Relaxed structures from a DFT study of CoCp2 adsorbed on amorphous SiO2 with 4.1 OH per nm²

They can include metastable forms and reference structures, such as a clean host or a free molecule. Learned potentials proposed many of the starting structures, and made any amorphous part.

A slab (C10CoH22O60Si29, net moment 1 μB), relaxed in r2SCAN+rVV10 with the first 34 atoms held:
122
Lattice="12.0481 0 0 -0.1842 12.0409 0 0 0 32" pbc="T T F"
H 6.495 8.504 5
H 1.397 2.37 5.221
H 5.891 4.253 5.189
H 11.44 11.547 5.236
O 0.269 11.591 5.618
O 0.771 2.226 5.933
O 8.161 3.645 6.092
H 10.633 4.226 6.212
Si 6.606 3.958 6.436
Si 6.571 8.685 6.449
Si 0.771 0.764 6.654
O 7.192 10.182 6.744
H 2.94 4.14 6.884
Si 9.444 3.98 7.027
O 5.941 2.668 7.147
O 7.549 7.546 7.092
O 5.076 8.57 7.086
O 2.237 0.405 7.21
O 6.488 5.182 7.481
O 9.145 0.083 7.704
O 11.695 0.874 7.784
O 9.067 5.368 7.81
O 3.884 10.753 7.875
O 9.703 2.679 7.951
Si 7.654 6.183 7.968
Si 7.948 10.878 8
Si 3.326 0.06 8.346
Si 10.2 1.178 8.301
Si 4.285 9.267 8.312
O 8.806 9.659 8.647
O 2.967 8.441 8.835
O 6.863 11.426 9.101
O 5.329 9.28 9.562
O 2.308 11.819 9.685
Si 3.013 4.299 8.329
O 3.013 5.894 8.468
O 4.472 1.164 8.661
Si 5.366 2.515 8.669
O 4.378 3.743 8.989
O 1.794 3.606 9.147
O 7.323 6.421 9.536
Si 2.849 7.024 9.58
O 6.529 2.63 9.81
O 10.361 1.102 9.902
Si 9.202 9.472 10.211
O 1.407 6.79 10.293
O 10.692 9.998 10.469
O 11.729 3.287 10.571
O 4.13 7.036 10.588
Si 1.297 3.322 10.663
O 9.006 7.959 10.716
Si 7.115 11.49 10.705
O 9.047 3.181 10.785
Si 10.455 2.361 10.926
Si 4.964 8.407 10.915
O 7.976 0.863 11.016
Si 7.613 2.433 11.006
Si 7.66 7.082 10.966
Si 2.015 0.292 11.138
O 8.184 10.358 11.1
O 1.958 1.927 11.2
O 0.338 11.8 11.373
O 6.409 7.992 11.494
O 1.709 4.578 11.644
O 5.881 11.332 11.74
Si 1.19 6.126 11.763
O 3.975 9.272 11.849
Si 11.431 10.578 11.784
O 7.95 6.041 12.164
O 0.257 9.32 12.308
O 2.783 11.649 12.262
O 10.73 1.819 12.415
O 11.737 6.131 12.394
O 7.128 2.743 12.52
O 1.974 7.189 12.726
O 10.353 11.201 12.838
Si 3.381 10.301 12.953
Si 1.184 8.49 13.346
H 3.196 2.673 13.402
Si 5.966 11.277 13.392
Si 10.31 0.665 13.473
H 8.031 10.424 13.575
Si 8.268 6.43 13.722
O 8.743 0.902 13.781
O 9.718 7.178 13.752
Si 7.401 1.835 13.87
H 0.681 3.503 13.895
Si 11.223 6.641 13.873
O 2.285 9.532 13.873
O 7.133 10.25 13.877
O 4.58 10.685 13.943
O 6.227 0.729 13.973
H 3.791 6.015 14.182
H 7.025 8.272 14.17
C 2.675 2.578 14.342
O 7.125 7.333 14.388
O 0.151 7.834 14.413
C 1.339 3.02 14.602
O 8.434 5.062 14.595
O 11.169 0.766 14.824
H 11.938 1.352 14.873
O 11.2 5.411 14.943
H 7.652 3.673 15.044
H 9.322 4.95 14.971
O 7.338 2.755 15.173
C 3.664 5.728 15.215
H -0.005 5.067 15.27
C 3.179 1.923 15.508
H 4.159 1.48 15.601
H 5.527 4.538 15.622
H 1.73 6.694 15.794
Co 2.76 3.977 15.855
C 1.087 2.777 15.982
C 4.606 4.962 15.99
C 2.58 6.082 16.053
C 2.223 2.076 16.528
H 0.182 3.013 16.525
C 4.086 4.809 17.285
C 2.796 5.435 17.306
H 2.317 1.743 17.55
H 4.529 4.241 18.087
H 2.128 5.469 18.154

A slab (C10CoH22O60Si29, net moment 1 μB), relaxed in r2SCAN+rVV10 with the first 34 atoms held:
122
Lattice="12.0481 0 0 -0.1842 12.0409 0 0 0 32" pbc="T T F"
H 6.495 8.504 5
H 1.397 2.37 5.221
H 5.891 4.253 5.189
H 11.44 11.547 5.236
O 0.269 11.591 5.618
O 0.771 2.226 5.933
O 8.161 3.645 6.092
H 10.633 4.226 6.212
Si 6.606 3.958 6.436
Si 6.571 8.685 6.449
Si 0.771 0.764 6.654
O 7.192 10.182 6.744
H 2.94 4.14 6.884
Si 9.444 3.98 7.027
O 5.941 2.668 7.147
O 7.549 7.546 7.092
O 5.076 8.57 7.086
O 2.237 0.405 7.21
O 6.488 5.182 7.481
O 9.145 0.083 7.704
O 11.695 0.874 7.784
O 9.067 5.368 7.81
O 3.884 10.753 7.875
O 9.703 2.679 7.951
Si 7.654 6.183 7.968
Si 7.948 10.878 8
Si 3.326 0.06 8.346
Si 10.2 1.178 8.301
Si 4.285 9.267 8.312
O 8.806 9.659 8.647
O 2.967 8.441 8.835
O 6.863 11.426 9.101
O 5.329 9.28 9.562
O 2.308 11.819 9.685
Si 3.012 4.299 8.33
O 3.012 5.894 8.469
O 4.472 1.164 8.661
Si 5.366 2.515 8.67
O 4.378 3.744 8.989
O 1.795 3.606 9.15
O 7.323 6.421 9.536
Si 2.849 7.024 9.58
O 6.53 2.631 9.809
O 10.363 1.102 9.902
Si 9.203 9.472 10.211
O 1.41 6.79 10.297
O 10.694 9.996 10.466
O 11.732 3.286 10.575
O 4.132 7.036 10.588
Si 1.3 3.321 10.666
O 9.007 7.959 10.716
Si 7.116 11.49 10.705
O 9.049 3.181 10.787
Si 10.457 2.359 10.928
Si 4.965 8.407 10.915
O 7.977 0.863 11.012
Si 7.614 2.433 11.006
Si 7.661 7.082 10.966
Si 2.016 0.292 11.138
O 8.185 10.357 11.099
O 1.961 1.927 11.203
O 0.339 11.8 11.372
O 6.41 7.993 11.494
O 1.711 4.577 11.647
O 5.883 11.333 11.741
Si 1.193 6.125 11.767
O 3.977 9.273 11.849
Si 11.434 10.575 11.78
O 7.951 6.041 12.164
O 0.264 9.319 12.3
O 2.784 11.649 12.262
O 10.731 1.814 12.417
O 11.74 6.131 12.397
O 7.128 2.74 12.519
O 1.978 7.187 12.731
O 10.355 11.195 12.835
Si 3.383 10.301 12.952
Si 1.187 8.491 13.344
H 3.177 2.602 13.449
Si 5.968 11.277 13.394
Si 10.31 0.657 13.471
H 8.031 10.423 13.577
Si 8.27 6.431 13.721
O 9.719 7.18 13.75
O 8.742 0.893 13.774
Si 7.404 1.831 13.868
H 0.676 3.496 13.894
Si 11.224 6.645 13.873
O 2.286 9.534 13.872
O 7.132 10.249 13.879
O 4.58 10.685 13.944
O 6.227 0.729 13.977
H 3.904 5.883 14.164
H 7.026 8.271 14.172
C 2.643 2.535 14.384
O 7.127 7.332 14.389
O 0.149 7.841 14.411
C 1.313 3.011 14.618
O 8.439 5.062 14.593
O 11.169 0.749 14.823
H 11.916 1.361 14.891
O 11.202 5.419 14.947
H 7.664 3.672 15.037
H 9.327 4.954 14.971
O 7.353 2.753 15.171
C 3.727 5.645 15.202
H -0.002 5.074 15.274
C 3.117 1.889 15.567
H 4.086 1.428 15.681
H 5.532 4.415 15.736
H 1.808 6.703 15.662
Co 2.739 3.958 15.871
C 1.037 2.797 15.998
C 4.613 4.886 16.047
C 2.624 6.076 15.98
H 0.13 3.061 16.524
C 2.152 2.083 16.572
C 4.029 4.8 17.32
C 2.764 5.475 17.264
H 2.224 1.767 17.601
H 2.065 5.567 18.082
H 4.415 4.25 18.165

A slab (C10CoH22O60Si29, net moment 1 μB), relaxed in r2SCAN+rVV10 with the first 34 atoms held:
122
Lattice="12.0481 0 0 -0.1842 12.0409 0 0 0 32" pbc="T T F"
H 6.495 8.504 5
H 1.397 2.37 5.221
H 5.891 4.253 5.189
H 11.44 11.547 5.236
O 0.269 11.591 5.618
O 0.771 2.226 5.933
O 8.161 3.645 6.092
H 10.633 4.226 6.212
Si 6.606 3.958 6.436
Si 6.571 8.685 6.449
Si 0.771 0.764 6.654
O 7.192 10.182 6.744
H 2.94 4.14 6.884
Si 9.444 3.98 7.027
O 5.941 2.668 7.147
O 7.549 7.546 7.092
O 5.076 8.57 7.086
O 2.237 0.405 7.21
O 6.488 5.182 7.481
O 9.145 0.083 7.704
O 11.695 0.874 7.784
O 9.067 5.368 7.81
O 3.884 10.753 7.875
O 9.703 2.679 7.951
Si 7.654 6.183 7.968
Si 7.948 10.878 8
Si 3.326 0.06 8.346
Si 10.2 1.178 8.301
Si 4.285 9.267 8.312
O 8.806 9.659 8.647
O 2.967 8.441 8.835
O 6.863 11.426 9.101
O 5.329 9.28 9.562
O 2.308 11.819 9.685
Si 3.013 4.295 8.331
O 3.015 5.891 8.461
O 4.473 1.163 8.661
Si 5.365 2.515 8.668
O 4.383 3.745 8.989
O 1.804 3.594 9.154
O 7.318 6.421 9.535
Si 2.853 7.02 9.573
O 6.532 2.626 9.805
O 10.351 1.094 9.903
Si 9.197 9.47 10.214
O 1.412 6.794 10.28
O 10.685 9.99 10.491
O 11.73 3.273 10.556
O 4.137 7.031 10.578
Si 1.299 3.314 10.672
O 8.998 7.958 10.715
Si 7.108 11.49 10.703
O 9.047 3.176 10.789
Si 10.457 2.357 10.922
Si 4.96 8.403 10.912
O 7.964 0.862 11.032
Si 7.61 2.435 11.005
Si 7.652 7.081 10.965
Si 2.008 0.284 11.138
O 8.18 10.361 11.104
O 1.952 1.915 11.209
O 0.332 11.785 11.371
O 6.407 8.001 11.493
O 1.69 4.578 11.638
Si 1.182 6.125 11.746
O 5.864 11.324 11.725
Si 11.431 10.567 11.802
O 3.968 9.262 11.852
O 7.933 6.044 12.165
O 11.711 6.167 12.327
O 0.243 9.314 12.349
O 2.759 11.627 12.272
O 10.736 1.815 12.412
O 7.118 2.756 12.515
O 1.971 7.173 12.721
O 10.364 11.203 12.871
Si 3.365 10.278 12.958
Si 1.173 8.45 13.366
H 7.992 10.366 13.444
Si 5.949 11.274 13.375
Si 10.3 0.678 13.465
H 4.056 2.729 13.527
Si 8.24 6.446 13.724
O 9.692 7.198 13.74
O 8.741 0.924 13.788
Si 11.186 6.609 13.821
O 6.227 0.727 13.95
Si 7.388 1.849 13.863
O 2.279 9.501 13.888
O 7.126 10.254 13.854
O 4.566 10.686 13.941
H 7 8.295 14.143
H 1.75 1.504 14.206
C 3.285 3.142 14.16
O 7.096 7.36 14.377
O 0.138 7.765 14.415
C 2.061 2.488 14.521
O 8.378 5.092 14.617
O 11.23 0.895 14.773
C 3.32 4.388 14.815
H 11.857 4.692 14.821
H 4.12 5.112 14.777
O 11.102 5.311 14.793
H 9.303 4.917 14.876
H 7.581 3.694 15.053
O 7.326 2.755 15.172
C 1.293 3.368 15.337
H 11.126 0.298 15.515
C 2.121 4.505 15.599
H 0.379 3.097 15.847
H 5.401 1.121 16.22
Co 3.146 2.847 16.232
H 1.871 5.338 16.24
H 2.995 0.116 16.883
C 4.691 1.584 16.883
C 3.393 1.06 17.226
H 5.666 3.505 17.401
C 4.827 2.835 17.503
C 2.761 1.961 18.118
C 3.607 3.1 18.217
H 1.778 1.856 18.55
H 3.392 3.998 18.778
